Relaxed structures: amorphous Si61Al15Mg13B11 oxynitride with 46% N

A learned potential made each cell by melting and quenching, and DFT then relaxed it at 0 K.

A cell of the glass, with its volume free (Al6B5Mg5N27O31Si25), relaxed in r2SCAN+rVV10:
99
Lattice="10.6826 0 0 0 10.6826 0 0 0 10.6826" pbc="T T T"
N 0.589 2.692 0.037
N 2.988 4.273 0.069
N 9.554 1.106 0.53
Si 1.327 4.271 0.487
O 4.987 5.909 0.64
Si 8.195 0.085 0.79
N 6.636 0.812 0.814
O 6.791 3.805 1.007
O 1.252 10.674 0.985
Si 0.456 1.395 1.244
O 7.244 7.221 1.183
Si 1.316 9.105 1.393
B 7.878 4.031 1.575
Si 5.698 6.873 1.745
Mg 4.989 4.196 1.799
Mg 9.102 6.539 1.808
O 5.132 8.361 1.864
O 0.929 4.579 2.042
N 9.016 4.405 2.16
Si 5.872 1.056 2.276
N 8.459 10.009 2.271
N 0.152 8.394 2.501
N 2.569 8.864 2.502
O 4.667 0.052 2.629
N 0.587 2.105 2.766
Si 10.427 3.733 2.822
O 5.296 2.487 2.873
Si 4.193 9.187 2.884
N 5.525 5.816 2.973
Si 9.461 9.041 3.29
B 8.179 0.11 3.464
O 7.159 1.091 3.477
O 2.031 6.442 3.645
Si 1.56 8.001 3.629
O 8.713 7.601 3.72
Si 1.319 2.69 4.277
O 2.515 3.851 4.252
O 4.375 8.743 4.395
Al 6.179 2.519 4.461
N 10.59 3.662 4.508
N 9.064 10.273 4.484
Si 5.493 5.687 4.596
Si 2.563 5.424 4.809
N 6.396 4.234 4.906
N 1.125 8.51 5.108
O 6.472 7.083 5.199
Si 8.162 7.158 5.246
O 1.836 1.581 5.324
N 4.057 5.726 5.471
N 8.703 5.654 5.635
O 6.711 9.8 5.578
Al 5.462 8.613 5.719
Al 10.288 4.8 5.846
O 6.131 1.682 5.959
O 1.31 5.612 5.975
Si 8.255 9.896 5.967
Si 7.479 4.56 6.13
B 0.735 9.21 6.126
O 8.649 8.321 6.279
N 3.818 0.205 6.746
Si 2.667 1.504 6.767
N 8.2 3.298 6.943
O 8.606 0.327 7.097
O 0.295 9.901 7.077
Si 5.059 1.37 7.167
Mg 4.352 4.629 7.178
O 6.465 5.364 7.197
N 3.888 2.643 7.252
N 4.786 8.634 7.389
B 3.736 9.652 7.49
Al 7.677 1.706 7.716
N 10.524 4.553 7.674
Si 1.191 5.572 7.704
Mg 10.454 0.899 7.758
O 1.518 1.688 7.909
O 2.572 4.872 8.13
Si 9.13 3.849 8.28
N 0.861 7.074 8.421
O 2.701 9.527 8.378
N 6.122 1.126 8.475
Si 6.679 5.552 8.806
Mg 2.535 3.057 8.926
N 9.256 2.288 8.991
Si 5.069 8.057 8.968
O 5.209 4.808 9.145
Al 2.271 8.041 9.071
O 8.095 4.836 9.185
N 6.641 7.224 9.229
N 3.738 7.05 9.404
Al 6.091 0.044 9.895
Si 0.122 6.974 9.945
O 5.108 9.343 9.957
Si 3.984 5.524 10.081
B 9.926 2.123 10.223
O 7.778 9.598 10.283
Si 7.773 7.868 10.376
O 0.479 5.466 10.455
N 9.337 7.373 10.542
O 1.271 8.18 10.671

A cell of the glass, with its volume free (Al6B5Mg5N27O31Si25), relaxed in r2SCAN+rVV10:
99
Lattice="10.4818 0 0 0 10.4818 0 0 0 10.4818" pbc="T T T"
Si 4.336 2.592 0.116
O 8.313 3.128 0.232
N 2.931 3.57 0.156
Si 1.454 2.775 0.303
Si 7.535 9.312 0.276
Mg 7.025 1.887 0.615
N 0.365 4.119 0.555
O 9.019 8.432 0.566
O 2.452 9.39 0.837
Si 1.938 7.886 0.895
B 4.023 6.085 1.063
Si 9.336 3.714 1.238
Si 2.991 0.39 1.345
N 5.353 2.603 1.409
O 10.185 0.024 1.637
N 1.723 1.605 1.618
O 2.78 6.637 1.639
O 7.028 9.507 1.767
N 5.078 5.518 1.964
O 5.082 7.903 2.024
O 0.658 7.973 2.005
Si 9.855 8.975 1.988
O 8.75 4.98 2.084
B 5.729 6.732 2.381
Si 0.327 1.273 2.547
O 9.764 2.587 2.469
Si 5.091 3.82 2.531
O 3.848 0.021 2.652
Mg 0.994 6.04 2.8
N 7.031 6.944 3.058
Si 7.326 8.665 3.181
O 3.646 3.816 3.266
Al 4.671 9.11 3.26
N 8.973 8.979 3.402
Si 8.22 5.765 3.451
O 6.103 3.371 3.706
O 1.222 4.361 3.737
N 9.701 6.315 3.989
O 6.243 9.441 4.129
N 0.408 0.785 4.173
Mg 9.865 3.924 4.189
O 1.458 7.324 4.344
O 4.046 7.974 4.4
Si 2.615 3.991 4.46
O 7.964 4.541 4.518
Al 9.666 10.031 4.736
Si 0.027 7.116 5.146
Si 2.878 7.271 5.137
Si 6.512 3.672 5.25
O 2.955 5.558 5.288
N 2.461 2.517 5.381
Si 0.882 1.779 5.564
O 10.343 8.649 5.84
O 8.347 10.183 5.833
Mg 6.398 0.047 5.877
N 10.223 2.98 5.869
O 7.462 2.487 6.029
N 4.924 3.152 6.135
N 6.074 5.141 6.107
N 4.359 0.152 6.358
Si 3.805 1.857 6.357
O 0.38 6.174 6.531
N 2.529 8.119 6.627
B 4.925 4.478 6.732
Si 8.872 2.906 6.842
N 8.332 7.001 6.844
N 0.884 0.731 6.924
Al 8.507 8.823 6.965
Si 7.202 5.703 7.194
Mg 2.269 5.835 7.182
Si 3.762 9.246 7.225
Al 1.066 9.4 7.202
N 8.521 4.517 7.4
Si 9.488 5.883 7.417
N 4.147 5.248 7.727
O 6.936 9.455 7.656
O 3.279 1.993 7.902
B 0.375 1.483 8.104
N 9.36 1.755 8.1
N 4.875 8.213 8.105
N 9.764 9.333 8.398
O 2.597 9.872 8.372
B 6.153 8.74 8.516
O 6.485 6.136 8.59
O 1.877 4.797 8.717
Si 4.898 6.524 8.68
Si 8.922 0.35 8.862
Si 2.71 0.953 8.979
O 9.788 6.221 8.996
N 1.14 1.647 9.337
O 4.913 3.422 9.31
Si 3.547 4.508 9.278
Al 10.051 7.926 9.586
O 6.611 8.424 9.794
Al 0.774 5.492 9.865
N 1.199 7.305 10.027
N 7.857 0.312 10.092
N 4.075 6.051 10.094
N 3.746 0.958 10.356

A cell of the glass, with its volume free (Al7B4Mg5N27O31Si25), relaxed in r2SCAN+rVV10:
99
Lattice="10.6619 0 0 0 10.6619 0 0 0 10.6619" pbc="T T T"
N 8.942 4.829 0.032
B 5.659 8.148 0.142
N 1.037 0.583 0.201
Al 7.44 6.127 0.182
O 7.339 0.238 0.443
Si 7.694 3.646 0.44
O 9.796 9.247 0.364
O 3.009 7.008 0.498
O 6.5 4.724 0.667
N 3.297 0.887 0.942
Mg 0.037 5.089 1.039
O 0.392 7.131 1.091
B 1.936 0.579 1.407
N 8.256 7.344 1.353
N 5.597 7.445 1.445
Si 9.767 8.045 1.543
Si 4.444 10.425 1.493
O 7.66 2.531 1.661
Si 3.904 7.481 1.791
Si 7.151 0.973 1.92
N 5.651 0.495 2.418
N 3.704 9.114 2.359
Si 6.984 7.511 2.526
N 1.531 0.382 2.751
N 8.473 0.373 2.84
N 0.76 5.086 2.945
N 9.916 8.938 2.96
B 8.54 9.596 3.133
O 10.362 2.591 3.239
N 3.245 6.831 3.244
O 8.686 4.564 3.345
N 7.402 8.843 3.448
Si 0.647 9.83 3.432
O 6.714 6.281 3.552
Si 10.244 4.177 3.743
Si 2.208 5.552 3.698
Si 9.38 1.426 3.753
Si 3.352 8.502 3.903
Si 7.248 4.867 4.121
O 6.05 3.814 4.157
O 2.987 4.274 4.243
Mg 5.239 0.386 4.402
N 1.711 8.85 4.361
O 10.345 0.227 4.522
Mg 2.189 1.397 4.562
O 4.027 1.792 4.79
O 8.461 2.076 4.919
Al 4.464 3.482 4.88
N 4.52 8.828 5.137
O 1.579 6.386 5.35
Mg 6.751 8.824 5.325
N 10.427 4.223 5.433
O 6.752 0.131 5.643
O 7.783 5.167 5.657
Si 1.295 8.092 5.824
Si 7.777 1.247 6.154
Si 10.602 10.56 6.167
Si 0.799 5.253 6.324
N 10.492 8.812 6.34
N 1.435 0.599 6.368
O 4.458 4.051 6.512
Si 9.134 4.815 6.456
Si 4.145 8.132 6.666
N 9.196 0.564 6.899
O 7.635 8.062 6.973
N 2.495 8.385 7.026
O 7.048 2.32 7.113
N 10.189 6.108 7.06
N 4.991 6.733 7.101
Al 9.354 7.718 7.336
O 1.718 4.485 7.363
Al 2.244 10.159 7.453
Si 4.807 5.108 7.624
O 5.01 9.111 7.879
N 8.879 4.166 7.966
Al 6.306 7.594 8.035
B 9.241 0.089 8.208
Si 7.376 3.478 8.229
O 6.261 4.675 8.288
O 10.432 10.289 8.728
O 3.179 0.13 8.809
Si 2.205 4.53 8.936
O 3.711 5.122 8.857
O 8.077 10.531 8.911
O 5.636 0.763 9.049
Al 9.746 5.496 9.055
O 9.192 7.292 9.084
Si 4.681 10.135 9.151
O 2.206 3.031 9.523
Si 7.102 0.988 9.697
N 7.444 2.614 9.712
N 1.065 5.604 9.759
N 6.529 7.544 9.823
O 1.358 8.594 9.85
Al 2.491 1.425 10.058
Mg 8.165 8.756 10.089
Si 0.389 9.897 10.206
Si 1.525 7.096 10.505
N 4.908 9.407 10.659

A cell of the glass, with its volume free (Al6B5Mg6N27O32Si25), relaxed in r2SCAN+rVV10:
101
Lattice="10.5662 0 0 0 10.5662 0 0 0 10.5662" pbc="T T T"
B 9.34 3.879 0.064
O 9.246 8.352 0.215
Si 9.454 9.971 0.327
Mg 7.033 1.986 0.445
Si 6.62 9.512 0.361
O 7.889 0.062 0.466
O 8.574 3.007 0.64
N 0.241 4.114 0.686
N 4.919 2.057 0.779
Si 0.844 5.878 0.876
N 2.485 6.114 1.137
Al 2.846 7.938 1.185
N 5.259 9.843 1.31
Si 4.14 0.562 1.36
O 7.065 8.311 1.44
O 10.451 10.53 1.409
O 4.986 4.783 1.66
Al 8.82 7.406 1.798
O 4.481 7.482 1.838
Si 3.897 5.865 2.068
N 10.312 6.232 2.095
Al 5.26 3.168 2.27
O 6.719 2.001 2.439
O 2.013 8.769 2.45
Al 10.369 4.435 2.634
O 7.808 6.177 2.581
Si 5.795 8.623 2.572
N 3.347 0.556 2.931
O 9.37 8.562 3.064
Al 10.245 10.037 3.083
O 8.88 0.714 3.382
O 9.223 3.43 3.44
Si 7.136 0.883 3.52
O 1.239 4.391 3.612
Si 2.519 9.716 3.646
N 6.278 10.031 3.743
N 4.369 3.05 3.818
N 3.554 5.911 3.789
N 5.92 7.498 3.916
Si 7.16 6.282 4.042
Mg 10.123 7.091 4.132
Si 3.603 1.677 4.253
Si 9.093 2.121 4.306
O 6.299 4.909 4.388
N 1.022 10.294 4.369
Si 2.06 5.349 4.608
Si 4.382 7.228 4.572
N 3.799 8.871 4.595
O 7.492 1.874 4.826
Al 4.588 4.432 5.027
Si 5.247 9.836 5.136
O 2.271 1.88 5.212
N 8.39 6.598 5.182
N 1.211 6.66 5.23
O 4.494 0.759 5.359
Si 0.968 0.955 5.59
N 10.088 1.873 5.618
Mg 7.07 3.627 5.558
O 2.853 4.496 5.79
O 4.726 6.328 5.96
O 5.385 3.521 6.474
N 5.822 9.628 6.689
B 9.333 2.395 6.801
N 8.603 3.567 6.779
Si 8.433 6.631 6.827
Si 1.154 7.158 6.827
N 1.137 0.607 7.292
N 0.819 8.731 7.308
Mg 4.503 0.581 7.356
Mg 2.778 3.655 7.523
Si 4.268 6.221 7.536
N 10.104 6.432 7.497
B 1.684 9.81 7.519
O 7.37 5.634 7.599
N 2.64 6.804 7.731
O 7.902 8.029 7.673
B 5.22 3.472 7.923
Si 6.308 8.595 7.899
O 9.295 1.644 7.967
N 3.052 9.801 8.11
Si 7.861 4.18 8.179
O 4.397 4.758 8.203
N 4.265 2.331 8.369
N 4.988 7.535 8.355
Si 0.037 0.934 8.534
O 1.081 4.196 8.644
Si 3.349 8.126 8.607
O 6.508 3.419 8.717
Mg 9.888 8.259 8.72
Si 10.439 5.392 8.78
O 6.478 9.413 9.34
N 9.077 4.548 9.378
O 10.019 10.197 9.355
O 0.648 1.837 9.727
B 2.956 9.984 9.658
O 0.443 6.439 9.925
Si 3.847 2.137 9.996
Si 1.193 3.29 10.099
N 2.828 8.649 10.136
N 3.203 0.57 10.421
O 2.744 3.288 10.426

A cell of the glass, with its volume free (Al6B4Mg5N26O31Si25), relaxed in r2SCAN+rVV10:
97
Lattice="10.543 0 0 0 10.543 0 0 0 10.543" pbc="T T T"
B 0.114 2.313 0.309
N 7.639 5.226 0.278
Si 6.955 3.629 0.39
N 2.865 5.161 0.377
Si 1.953 6.713 0.422
Si 6.431 6.46 0.502
Si 1.819 0.192 0.719
O 0.846 9.375 0.74
O 9.829 3.306 0.781
N 5.366 4.017 0.772
O 7.083 7.931 0.827
O 7.717 0.025 1.022
Si 8.256 9.014 1.073
N 0.648 1.348 1.176
O 5.512 0.999 1.335
N 0.449 6.384 1.269
O 2.927 7.732 1.326
Al 4.505 10.118 1.399
O 3.002 0.319 1.739
N 7.497 2.676 1.815
N 5.334 6.355 1.859
Si 6.914 1.062 2.097
Si 9.083 3.084 2.274
Si 5.523 4.722 2.43
Al 2.919 4.867 2.416
Si 4.119 7.403 2.438
B 0.204 1.011 2.525
Mg 0.405 8.372 2.46
O 9.034 8.98 2.512
Si 0.228 5.494 2.744
N 4.782 8.95 2.773
O 1.359 4.36 2.896
N 9.343 4.593 2.985
N 9.688 1.719 3.142
N 4.251 3.814 3.06
O 0.847 10.536 3.237
N 3.31 6.398 3.527
N 6.738 5.111 3.599
N 6.864 0.278 3.655
O 0.192 6.728 3.884
Si 5.797 9.45 3.993
O 7.054 8.293 4.179
Si 8.229 4.608 4.284
Al 8.446 9.611 4.306
Si 6.859 6.61 4.507
Al 1.703 0.658 4.647
Si 4.101 3.279 4.623
O 2.627 2.399 4.698
Si 9.444 1.837 4.908
N 8.226 3.054 4.937
O 5.236 2.281 5.113
Si 3.866 6.3 5.141
N 8.381 6.124 5.154
O 9.604 8.626 5.153
Al 6.869 1.741 5.281
O 5.483 6.703 5.293
Si 9.83 7.051 5.273
O 5.153 9.576 5.473
O 2.645 10.133 5.519
N 0.445 1.651 5.557
N 8.47 0.592 5.685
N 3.826 4.613 5.72
Si 1.494 2.884 5.888
O 0.7 4.299 5.932
N 3.213 7.504 6.09
Si 3.698 9.094 6.12
O 0.053 6.664 6.659
O 6.823 1.848 7.157
O 2.461 2.839 7.224
Si 3.382 4.264 7.34
Si 0.656 5.288 7.28
Si 8.307 1.041 7.408
O 9.324 2.306 7.816
O 3.821 9.285 7.791
N 2.249 5.357 7.91
Mg 2.955 7.256 8.031
Al 5.681 2.531 8.404
B 10.106 3.102 8.567
N 4.487 3.964 8.628
N 10.342 4.521 8.586
O 10.486 9.607 8.611
N 8.127 10.446 8.625
O 4.815 1.049 8.764
B 9.185 9.653 9.104
Si 3.901 10.288 9.078
O 0.469 2.413 9.524
Mg 1.755 4.077 9.466
N 1.658 7.529 9.513
Si 1.126 9.093 9.615
N 2.295 10.435 9.64
O 6.926 2.56 9.684
O 5.274 6.33 9.814
Mg 6.532 0.396 9.903
Si 4.468 4.886 10.141
O 9.087 8.824 10.247
O 4.832 9.615 10.261
Mg 9.594 5.45 10.409
